Relaxed structures: P4/mbm Nb3Si2(100) on P63/mcm Zr5Al3C(10-10)

6 cells of Nb3Si2(100) on 3 of Zr5Al3C(10-10), with [001] along [1-213]; the film is strained by +4.4% and −5.0% in the plane and +0.4% along its normal. The learned potential PET-MAD placed the film on the substrate, for up to three pairs of terminations. DFT then relaxed up to 6 Å on each side of the interface, with the rest of the substrate held and the rest of the film rigid, and the same atoms of each slab alone.

The interface (36 Al, 12 C, 72 Nb, 48 Si and 60 Zr atoms), relaxed in r2SCAN+rVV10:
228
Lattice="5.6168 8.2969 0 -11.2337 8.2969 0 0 0 40.32" pbc="T T F"
Al 1.403 2.499 6.829
Al -7.023 5.797 6.834
Al -1.407 5.797 6.834
Al -4.214 10.796 6.829
Al 1.403 10.796 6.829
Al -7.023 14.094 6.834
Zr -11.227 8.296 7.331
Zr -8.427 8.298 7.327
Zr -5.61 8.296 7.331
Zr -2.811 8.298 7.327
Zr 0.007 8.296 7.331
Zr 2.806 8.298 7.327
Zr -1.401 3.215 8.151
Zr -4.207 5.079 8.151
Zr 1.41 5.079 8.151
Zr -7.018 11.512 8.151
Zr -1.401 11.512 8.151
Zr -4.207 13.376 8.151
Zr 1.406 2.278 9.7
C -2.807 4.147 9.731
C 0.001 4.146 9.733
Zr -7.017 6.014 9.701
Zr -1.4 6.014 9.701
Al -9.827 7.496 9.694
Al -4.21 7.496 9.694
Al 1.407 7.496 9.694
Al -7.022 9.095 9.691
Al -1.405 9.095 9.691
Al 4.211 9.095 9.691
Zr -4.21 10.575 9.7
Zr 1.406 10.575 9.7
C -8.424 12.444 9.731
C -5.616 12.443 9.733
C -2.807 12.443 9.731
C 0.001 12.443 9.733
Zr -7.017 14.31 9.701
Zr -1.403 3.213 11.324
Zr -4.21 5.08 11.325
Zr 1.407 5.08 11.325
Zr -7.02 11.51 11.324
Zr -1.403 11.51 11.324
Zr -4.21 13.377 11.325
Zr 0 0 12.093
Zr -8.425 8.297 12.093
Zr -5.617 8.297 12.093
Zr -2.808 8.297 12.093
Zr 0 8.297 12.093
Zr 2.808 8.297 12.093
Al 1.404 2.486 12.577
Al -7.021 5.811 12.577
Al -1.404 5.811 12.577
Al -4.213 10.783 12.577
Al 1.404 10.783 12.577
Al -7.021 14.107 12.577
Al -1.404 1.662 14.004
Al -4.213 6.635 14.004
Al 1.404 6.635 14.004
Al -7.021 9.959 14.004
Al -1.404 9.959 14.004
Al -4.213 14.932 14.004
Zr -5.617 4.148 14.488
Zr -2.808 4.148 14.488
Zr 0 4.148 14.488
Zr 2.808 4.148 14.488
Zr -5.617 12.445 14.488
Zr -2.808 12.445 14.488
Zr -7.039 7.383 15.217
Zr -4.21 9.257 15.204
Zr -1.338 7.314 15.262
Zr 4.188 7.411 15.268
Zr 1.41 9.205 15.285
Zr -9.847 9.301 15.278
Zr -4.231 14.902 16.699
Zr -4.21 6.367 16.777
C -2.751 8.19 16.785
C -5.652 8.264 16.816
Zr -1.365 10.096 16.771
Zr -7.009 10.159 16.813
C -0.035 0.114 16.931
Al -4.261 3.269 16.858
C 0.038 8.254 16.939
C 2.782 8.341 16.948
C -8.421 8.398 16.93
Al -6.85 13.292 16.887
Al -1.669 13.285 16.885
Zr -1.454 1.885 16.964
Al -1.102 4.892 16.996
Zr 1.467 6.448 16.975
Al 1.356 3.409 17.104
Al -4.189 11.734 17.072
Zr -4.138 9.096 18.243
Zr -6.985 7.386 18.439
Zr 4.197 7.384 18.416
Zr -1.356 7.296 18.535
Zr -9.81 9.152 18.549
Zr 1.329 9.27 18.609
Zr -2.79 4.13 19.092
Zr -0.179 12.45 19.096
Zr -4.53 13.814 19.143
Zr -7.723 12.004 19.213
Al -4.114 6.652 19.491
Al -1.569 9.967 19.478
Zr 0.119 4.155 19.93
Al -1.58 1.648 20.146
Al 1.764 6.621 20.161
Zr -3.872 11.324 20.277
Al -5.64 8.677 20.599
Al -2.018 13.834 20.653
Si -9.55 7.407 20.934
Si -7.921 9.896 20.923
Si -2.139 5.87 21.005
Si -0.255 8.55 20.992
Si 1.441 11.257 21.012
Si -5.993 12.838 21.131
Nb 4.686 7.118 21.443
Nb -2.905 8.447 21.517
Nb 0.845 1.551 21.661
Nb 2.731 4.346 21.736
Nb -4.739 5.533 21.723
Nb -1.047 11.206 21.784
Nb -2.026 3.615 22.463
Nb -0.102 6.391 22.542
Nb -7.605 7.805 22.621
Nb 1.703 9.16 22.581
Nb -5.845 10.602 22.606
Nb -3.916 13.356 22.59
Si -1.33 1.022 22.787
Si 0.533 3.816 22.781
Si 2.502 6.642 22.794
Si -4.993 7.913 22.91
Si -3.236 10.689 22.876
Si -6.909 5.173 22.99
Nb -2.875 6.371 23.649
Nb -10.395 7.791 23.608
Nb -4.755 3.588 23.702
Nb -1.038 9.131 23.669
Nb -8.556 10.547 23.669
Nb -6.658 13.347 23.696
Si -2.678 2.083 24.52
Si -0.826 4.839 24.501
Si 1.064 7.604 24.532
Si -8.329 6.258 24.577
Si -6.438 9.012 24.562
Si -4.589 11.783 24.56
Nb -0.109 2.251 24.861
Nb 1.773 5.019 24.862
Nb -5.727 6.407 24.943
Nb 3.655 7.783 24.889
Nb -3.865 9.173 24.923
Nb -2.01 11.934 24.94
Nb -2.906 4.321 25.89
Nb -1.03 7.079 25.889
Nb -8.521 8.476 25.912
Nb 0.854 9.842 25.904
Nb -6.664 11.243 25.912
Nb -4.793 14.012 25.912
Si -5.494 4.152 26.229
Si -3.606 6.919 26.219
Si -11.1 8.312 26.203
Si -1.738 9.68 26.218
Si -9.25 11.081 26.215
Si -7.378 13.843 26.227
Nb -1.98 1.554 27.072
Nb -0.107 4.319 27.072
Nb -7.596 5.702 27.072
Nb 1.765 7.085 27.072
Nb -5.724 8.468 27.072
Nb -3.852 11.233 27.072
Si -4.091 3.109 27.924
Si -2.219 5.874 27.924
Si -9.708 7.257 27.924
Si -0.346 8.64 27.924
Si -7.835 10.023 27.924
Si -5.963 12.788 27.924
Nb 0.805 1.56 28.249
Nb 2.677 4.326 28.249
Nb -4.812 5.708 28.249
Nb 4.549 7.091 28.249
Nb -2.94 8.474 28.249
Nb -1.068 11.24 28.249
Nb -1.972 3.619 29.211
Nb -0.1 6.385 29.211
Nb -7.589 7.767 29.211
Nb 1.773 9.15 29.211
Nb -5.717 10.533 29.211
Nb -3.844 13.299 29.211
Si -1.268 1.014 29.599
Si 0.604 3.78 29.599
Si -6.885 5.163 29.599
Si 2.476 6.545 29.599
Si -5.013 7.928 29.599
Si -3.141 10.694 29.599
Nb -4.805 3.638 30.46
Nb -2.933 6.404 30.46
Nb -10.422 7.787 30.46
Nb -1.061 9.17 30.46
Nb -8.55 10.552 30.46
Nb -6.677 13.318 30.46
Si -2.712 2.109 31.201
Si -0.84 4.875 31.201
Si -8.329 6.257 31.201
Si 1.033 7.64 31.201
Si -6.456 9.023 31.201
Si -4.584 11.789 31.201
Nb -0.119 2.259 31.679
Nb 1.753 5.025 31.679
Nb -5.736 6.408 31.679
Nb 3.625 7.79 31.679
Nb -3.864 9.173 31.679
Nb -1.992 11.939 31.679
Nb -2.938 4.338 32.466
Nb -1.065 7.104 32.466
Nb -8.555 8.486 32.466
Nb 0.807 9.869 32.466
Nb -6.682 11.252 32.466
Nb -4.81 14.018 32.466
Si -5.468 4.128 33.146
Si -3.596 6.893 33.146
Si -11.085 8.276 33.146
Si -1.724 9.659 33.146
Si -9.213 11.042 33.146
Si -7.34 13.807 33.146
Nb -1.985 1.563 33.559
Nb -0.112 4.329 33.559
Nb -7.601 5.712 33.559
Nb 1.76 7.094 33.559
Nb -5.729 8.477 33.559
Nb -3.857 11.243 33.559

The strained slab of P4/mbm Nb3Si2(100) alone (72 Nb and 48 Si atoms), relaxed in r2SCAN+rVV10:
120
Lattice="5.6168 8.2969 0 -11.2337 8.2969 0 0 0 25.6" pbc="T T F"
Si -4.063 3.119 6.568
Si -2.19 5.885 6.568
Si -9.679 7.267 6.568
Si -0.318 8.65 6.568
Si -7.807 10.033 6.568
Si -5.935 12.799 6.568
Nb -4.618 5.587 7.188
Nb -2.746 8.353 7.188
Nb -10.235 9.735 7.188
Nb -0.874 11.118 7.188
Nb -8.363 12.501 7.188
Nb -6.49 15.267 7.188
Nb -2.008 3.659 8.022
Nb -0.136 6.425 8.022
Nb -7.625 7.808 8.022
Nb 1.736 9.19 8.022
Nb -5.753 10.573 8.022
Nb -3.881 13.339 8.022
Si -1.289 1.048 8.198
Si 0.583 3.814 8.198
Si -6.906 5.197 8.198
Si 2.455 6.58 8.198
Si -5.034 7.962 8.198
Si -3.161 10.728 8.198
Nb -4.758 3.636 9.165
Nb -2.885 6.402 9.165
Nb -10.374 7.785 9.165
Nb -1.013 9.167 9.165
Nb -8.502 10.55 9.165
Nb -6.63 13.316 9.165
Si -2.649 2.082 9.979
Si -0.777 4.848 9.979
Si -8.266 6.231 9.979
Si 1.096 7.613 9.979
Si -6.393 8.996 9.979
Si -4.521 11.762 9.979
Nb -0.092 2.269 10.349
Nb 1.78 5.035 10.349
Nb -5.709 6.418 10.349
Nb 3.653 7.801 10.349
Nb -3.836 9.184 10.349
Nb -1.964 11.949 10.349
Nb -2.861 4.319 11.365
Nb -0.988 7.084 11.365
Nb -8.477 8.467 11.365
Nb 0.884 9.85 11.365
Nb -6.605 11.233 11.365
Nb -4.733 13.998 11.365
Si -5.469 4.175 11.676
Si -3.597 6.94 11.676
Si -11.086 8.323 11.676
Si -1.725 9.706 11.676
Si -9.214 11.089 11.676
Si -7.342 13.854 11.676
Nb -1.953 1.564 12.525
Nb -0.08 4.33 12.525
Nb -7.569 5.713 12.525
Nb 1.792 7.096 12.525
Nb -5.697 8.479 12.525
Nb -3.825 11.244 12.525
Si -4.064 3.12 13.377
Si -2.192 5.885 13.377
Si -9.681 7.268 13.377
Si -0.319 8.651 13.377
Si -7.808 10.034 13.377
Si -5.936 12.799 13.377
Nb 0.832 1.571 13.702
Nb 2.704 4.337 13.702
Nb -4.785 5.719 13.702
Nb 4.576 7.102 13.702
Nb -2.913 8.485 13.702
Nb -1.041 11.251 13.702
Nb -1.945 3.63 14.665
Nb -0.073 6.395 14.665
Nb -7.562 7.778 14.665
Nb 1.8 9.161 14.665
Nb -5.69 10.544 14.665
Nb -3.817 13.309 14.665
Si -1.241 1.025 15.052
Si 0.631 3.791 15.052
Si -6.858 5.173 15.052
Si 2.503 6.556 15.052
Si -4.986 7.939 15.052
Si -3.114 10.705 15.052
Nb -4.778 3.649 15.913
Nb -2.906 6.415 15.913
Nb -10.395 7.798 15.913
Nb -1.033 9.181 15.913
Nb -8.523 10.563 15.913
Nb -6.65 13.329 15.913
Si -2.685 2.12 16.654
Si -0.812 4.885 16.654
Si -8.302 6.268 16.654
Si 1.06 7.651 16.654
Si -6.429 9.034 16.654
Si -4.557 11.8 16.654
Nb -0.092 2.27 17.132
Nb 1.78 5.036 17.132
Nb -5.709 6.419 17.132
Nb 3.652 7.801 17.132
Nb -3.837 9.184 17.132
Nb -1.965 11.95 17.132
Nb -2.911 4.349 17.919
Nb -1.038 7.114 17.919
Nb -8.527 8.497 17.919
Nb 0.834 9.88 17.919
Nb -6.655 11.263 17.919
Nb -4.783 14.029 17.919
Si -5.441 4.138 18.599
Si -3.569 6.904 18.599
Si -11.058 8.287 18.599
Si -1.697 9.67 18.599
Si -9.186 11.052 18.599
Si -7.313 13.818 18.599
Nb -1.958 1.574 19.012
Nb -0.085 4.34 19.012
Nb -7.574 5.722 19.012
Nb 1.787 7.105 19.012
Nb -5.702 8.488 19.012
Nb -3.83 11.254 19.012

The interface (36 Al, 12 C, 72 Nb, 48 Si and 60 Zr atoms), relaxed in r2SCAN+rVV10:
228
Lattice="5.6168 8.2969 0 -11.2337 8.2969 0 0 0 40.32" pbc="T T F"
Al 1.403 2.499 6.731
Al -7.023 5.797 6.737
Al -1.407 5.797 6.737
Al -4.214 10.796 6.731
Al 1.403 10.796 6.731
Al -7.023 14.094 6.737
Zr -11.227 8.296 7.234
Zr -8.427 8.298 7.229
Zr -5.61 8.296 7.234
Zr -2.811 8.298 7.229
Zr 0.007 8.296 7.234
Zr 2.806 8.298 7.229
Zr -1.401 3.215 8.053
Zr -4.207 5.079 8.054
Zr 1.41 5.079 8.054
Zr -7.018 11.512 8.053
Zr -1.401 11.512 8.053
Zr -4.207 13.376 8.054
Zr 1.406 2.278 9.603
C -2.807 4.147 9.633
C 0.001 4.146 9.635
Zr -7.017 6.014 9.603
Zr -1.4 6.014 9.603
Al -9.827 7.496 9.597
Al -4.21 7.496 9.597
Al 1.407 7.496 9.597
Al -7.022 9.095 9.593
Al -1.405 9.095 9.593
Al 4.211 9.095 9.593
Zr -4.21 10.575 9.603
Zr 1.406 10.575 9.603
C -8.424 12.444 9.633
C -5.616 12.443 9.635
C -2.807 12.443 9.633
C 0.001 12.443 9.635
Zr -7.017 14.31 9.603
Zr -1.403 3.213 11.227
Zr -4.21 5.08 11.227
Zr 1.407 5.08 11.227
Zr -7.02 11.51 11.227
Zr -1.403 11.51 11.227
Zr -4.21 13.377 11.227
Zr 0 0 11.996
Zr -8.425 8.297 11.996
Zr -5.617 8.297 11.996
Zr -2.808 8.297 11.996
Zr 0 8.297 11.996
Zr 2.808 8.297 11.996
Al 1.404 2.486 12.48
Al -7.021 5.811 12.48
Al -1.404 5.811 12.48
Al -4.213 10.783 12.48
Al 1.404 10.783 12.48
Al -7.021 14.107 12.48
Al -1.404 1.662 13.907
Al -4.213 6.635 13.907
Al 1.404 6.635 13.907
Al -7.021 9.959 13.907
Al -1.404 9.959 13.907
Al -4.213 14.932 13.907
Zr -5.617 4.148 14.391
Zr -2.808 4.148 14.391
Zr 0 4.148 14.391
Zr 2.808 4.148 14.391
Zr -5.617 12.445 14.391
Zr -2.808 12.445 14.391
Zr -9.825 9.209 15.148
Zr -4.162 9.267 15.12
Zr -1.429 7.316 15.153
Zr 4.19 7.333 15.183
Zr -6.938 7.363 15.155
Zr 1.404 9.219 15.187
C -8.295 8.28 16.713
C -0.035 8.258 16.715
C -5.491 8.386 16.732
Zr -6.928 10.2 16.684
Zr -1.398 10.183 16.713
Zr -1.392 1.749 16.795
Al 1.337 3.379 16.814
Zr 1.366 6.362 16.801
Zr -4.181 6.487 16.836
C 2.766 8.236 16.845
C -2.796 8.363 16.757
Al -4.095 11.721 16.769
Al -7.241 13.209 16.835
Zr -4.147 14.731 16.808
C -5.611 16.511 16.827
Al -4.31 3.41 16.866
Al -1.485 4.777 16.858
Al -1.251 13.269 16.894
Zr -1.431 7.281 18.228
Zr -9.657 9.225 18.189
Zr -4.09 9.456 18.342
Zr 4.165 7.346 18.393
Zr -6.712 7.516 18.371
Zr 1.209 9.067 18.37
Zr -5.52 12.697 18.978
Zr -2.757 2.938 19.291
Zr -2.728 12.522 19.287
Zr -0.295 4.017 19.358
Zr 2.53 3.953 19.412
Al -6.778 10.07 19.505
Zr -5.444 4.605 19.573
Al -8.971 6.861 19.553
Al -1.364 10.068 19.601
Al 1.1 6.532 19.817
Al -3.789 7.386 20.043
Al -0.338 1.058 20.233
Nb -2.863 5.077 20.987
Nb -1.099 7.816 21.024
Nb -8.748 9.207 21.045
Nb 0.814 10.572 21.144
Nb -5.246 14.807 21.089
Nb -6.73 12.079 21.22
Si -3.174 9.498 21.544
Si 0.631 2.719 21.721
Si 2.495 5.476 21.698
Si -5.222 6.481 21.715
Si -1.416 12.078 21.684
Si 4.019 7.982 21.753
Nb -7.731 6.408 22.055
Nb -5.748 9.116 22.1
Nb -0.144 5.176 22.245
Nb -3.999 11.997 22.196
Nb -1.985 2.354 22.258
Nb 1.588 7.963 22.332
Nb -3.082 7.197 23.13
Nb -4.898 4.383 23.181
Nb -10.602 8.637 23.165
Nb -1.145 9.943 23.229
Nb -8.603 11.375 23.235
Nb -6.792 14.155 23.328
Si -7.912 8.694 23.432
Si -2.285 4.592 23.512
Si -0.486 7.355 23.543
Si -4.191 14.277 23.456
Si 1.49 10.142 23.6
Si -6.019 11.392 23.562
Nb -0.185 3.055 24.329
Nb 1.667 5.821 24.325
Nb -5.829 7.168 24.281
Nb -3.926 9.904 24.279
Nb -2.094 12.71 24.287
Nb 3.556 8.574 24.37
Si -3.73 5.656 25.177
Si -1.871 8.4 25.197
Si -9.328 9.782 25.175
Si 0.011 11.187 25.209
Si -7.446 12.541 25.239
Si -5.554 15.341 25.225
Nb -8.598 7.173 25.516
Nb -4.86 12.718 25.542
Nb -3.014 3.068 25.593
Nb -1.142 5.811 25.569
Nb 0.724 8.579 25.574
Nb -6.747 9.921 25.555
Nb -0.181 0.955 26.553
Nb 1.691 3.72 26.553
Nb -5.798 5.103 26.553
Nb 3.564 6.486 26.553
Nb -3.926 7.869 26.553
Nb -2.053 10.634 26.553
Si -0.9 3.555 26.881
Si 0.972 6.321 26.881
Si -6.517 7.704 26.881
Si 2.844 9.087 26.881
Si -4.645 10.47 26.881
Si -2.772 13.235 26.881
Nb -3.011 5.115 27.735
Nb -1.139 7.881 27.735
Nb -8.628 9.263 27.735
Nb 0.734 10.646 27.735
Nb -6.756 12.029 27.735
Nb -4.883 14.795 27.735
Si 0.495 2.522 28.587
Si 2.367 5.287 28.587
Si -5.122 6.67 28.587
Si 4.239 8.053 28.587
Si -3.25 9.436 28.587
Si -1.378 12.201 28.587
Nb -2.115 2.368 28.888
Nb -0.243 5.133 28.888
Nb -7.732 6.516 28.888
Nb 1.629 7.899 28.888
Nb -5.86 9.282 28.888
Nb -3.988 12.047 28.888
Nb -4.882 4.423 29.88
Nb -3.01 7.189 29.88
Nb -10.499 8.572 29.88
Nb -1.138 9.955 29.88
Nb -8.627 11.337 29.88
Nb -6.754 14.103 29.88
Si -2.317 4.594 30.267
Si -0.445 7.36 30.267
Si -7.934 8.743 30.267
Si 1.427 10.125 30.267
Si -6.062 11.508 30.267
Si -4.19 14.274 30.267
Nb -0.202 3.042 31.088
Nb 1.67 5.807 31.088
Nb -5.819 7.19 31.088
Nb 3.542 8.573 31.088
Nb -3.947 9.956 31.088
Nb -2.075 12.721 31.088
Si -3.686 5.64 32.019
Si -1.813 8.405 32.019
Si -9.302 9.788 32.019
Si 0.059 11.171 32.019
Si -7.43 12.554 32.019
Si -5.558 15.319 32.019
Nb -2.955 3.01 32.217
Nb -1.082 5.776 32.217
Nb -8.572 7.159 32.217
Nb 0.79 8.542 32.217
Nb -6.699 9.925 32.217
Nb -4.827 12.69 32.217
Nb -0.345 1.085 33.065
Nb 1.527 3.851 33.065
Nb -5.962 5.234 33.065
Nb 3.4 6.617 33.065
Nb -4.09 7.999 33.065
Nb -2.217 10.765 33.065
Si -0.922 3.565 33.678
Si 0.951 6.331 33.678
Si -6.539 7.714 33.678
Si 2.823 9.097 33.678
Si -4.666 10.479 33.678
Si -2.794 13.245 33.678

The strained slab of P4/mbm Nb3Si2(100) alone (72 Nb and 48 Si atoms), relaxed in r2SCAN+rVV10:
120
Lattice="5.6168 8.2969 0 -11.2337 8.2969 0 0 0 25.6" pbc="T T F"
Nb -2.983 5.077 6.516
Nb -1.111 7.843 6.516
Nb -8.6 9.226 6.516
Nb 0.761 10.608 6.516
Nb -6.728 11.99 6.516
Nb -4.855 14.757 6.516
Si 0.543 2.49 6.966
Si 2.416 5.256 6.966
Si -5.074 6.638 6.966
Si 4.288 8.021 6.966
Si -3.202 9.404 6.966
Si -1.329 12.17 6.966
Nb -1.983 2.285 7.672
Nb -0.11 5.05 7.672
Nb -7.599 6.433 7.672
Nb 1.762 7.816 7.672
Nb -5.727 9.199 7.672
Nb -3.855 11.964 7.672
Nb -4.799 4.357 8.449
Nb -2.926 7.122 8.449
Nb -10.416 8.505 8.449
Nb -1.054 9.888 8.449
Nb -8.543 11.271 8.449
Nb -6.671 14.036 8.449
Si -2.23 4.529 8.905
Si -0.357 7.295 8.905
Si -7.847 8.678 8.905
Si 1.515 10.06 8.905
Si -5.974 11.443 8.905
Si -4.102 14.209 8.905
Nb -0.155 3.004 9.66
Nb 1.717 5.77 9.66
Nb -5.772 7.153 9.66
Nb 3.589 8.536 9.66
Nb -3.9 9.918 9.66
Nb -2.028 12.684 9.66
Si -3.693 5.628 10.529
Si -1.82 8.394 10.529
Si -9.309 9.777 10.529
Si 0.052 11.16 10.529
Si -7.437 12.543 10.529
Si -5.565 15.308 10.529
Nb -2.989 3.031 10.918
Nb -1.117 5.797 10.918
Nb -8.606 7.18 10.918
Nb 0.756 8.562 10.918
Nb -6.734 9.945 10.918
Nb -4.861 12.711 10.918
Nb -0.158 0.941 11.892
Nb 1.714 3.706 11.892
Nb -5.775 5.089 11.892
Nb 3.586 6.472 11.892
Nb -3.903 7.855 11.892
Nb -2.031 10.62 11.892
Si -0.878 3.541 12.22
Si 0.995 6.307 12.22
Si -6.495 7.69 12.22
Si 2.867 9.073 12.22
Si -4.622 10.455 12.22
Si -2.75 13.221 12.22
Nb -2.988 5.101 13.074
Nb -1.116 7.866 13.074
Nb -8.605 9.249 13.074
Nb 0.756 10.632 13.074
Nb -6.733 12.015 13.074
Nb -4.861 14.78 13.074
Si 0.517 2.507 13.925
Si 2.389 5.273 13.925
Si -5.1 6.656 13.925
Si 4.262 8.039 13.925
Si -3.227 9.422 13.925
Si -1.355 12.187 13.925
Nb -2.093 2.353 14.226
Nb -0.221 5.119 14.226
Nb -7.71 6.502 14.226
Nb 1.652 7.885 14.226
Nb -5.837 9.268 14.226
Nb -3.965 12.033 14.226
Nb -4.86 4.409 15.219
Nb -2.987 7.175 15.219
Nb -10.476 8.558 15.219
Nb -1.115 9.94 15.219
Nb -8.604 11.323 15.219
Nb -6.732 14.089 15.219
Si -2.295 4.58 15.605
Si -0.422 7.346 15.605
Si -7.911 8.728 15.605
Si 1.45 10.111 15.605
Si -6.039 11.494 15.605
Si -4.167 14.26 15.605
Nb -0.18 3.027 16.427
Nb 1.692 5.793 16.427
Nb -5.797 7.176 16.427
Nb 3.565 8.559 16.427
Nb -3.924 9.941 16.427
Nb -2.052 12.707 16.427
Si -3.663 5.626 17.358
Si -1.791 8.391 17.358
Si -9.28 9.774 17.358
Si 0.082 11.157 17.358
Si -7.407 12.54 17.358
Si -5.535 15.305 17.358
Nb -2.932 2.996 17.556
Nb -1.06 5.762 17.556
Nb -8.549 7.145 17.556
Nb 0.812 8.527 17.556
Nb -6.677 9.91 17.556
Nb -4.804 12.676 17.556
Nb -0.322 1.071 18.403
Nb 1.55 3.837 18.403
Nb -5.939 5.22 18.403
Nb 3.422 6.602 18.403
Nb -4.067 7.985 18.403
Nb -2.195 10.751 18.403
Si -0.899 3.551 19.016
Si 0.973 6.317 19.016
Si -6.516 7.699 19.016
Si 2.845 9.082 19.016
Si -4.644 10.465 19.016
Si -2.771 13.231 19.016
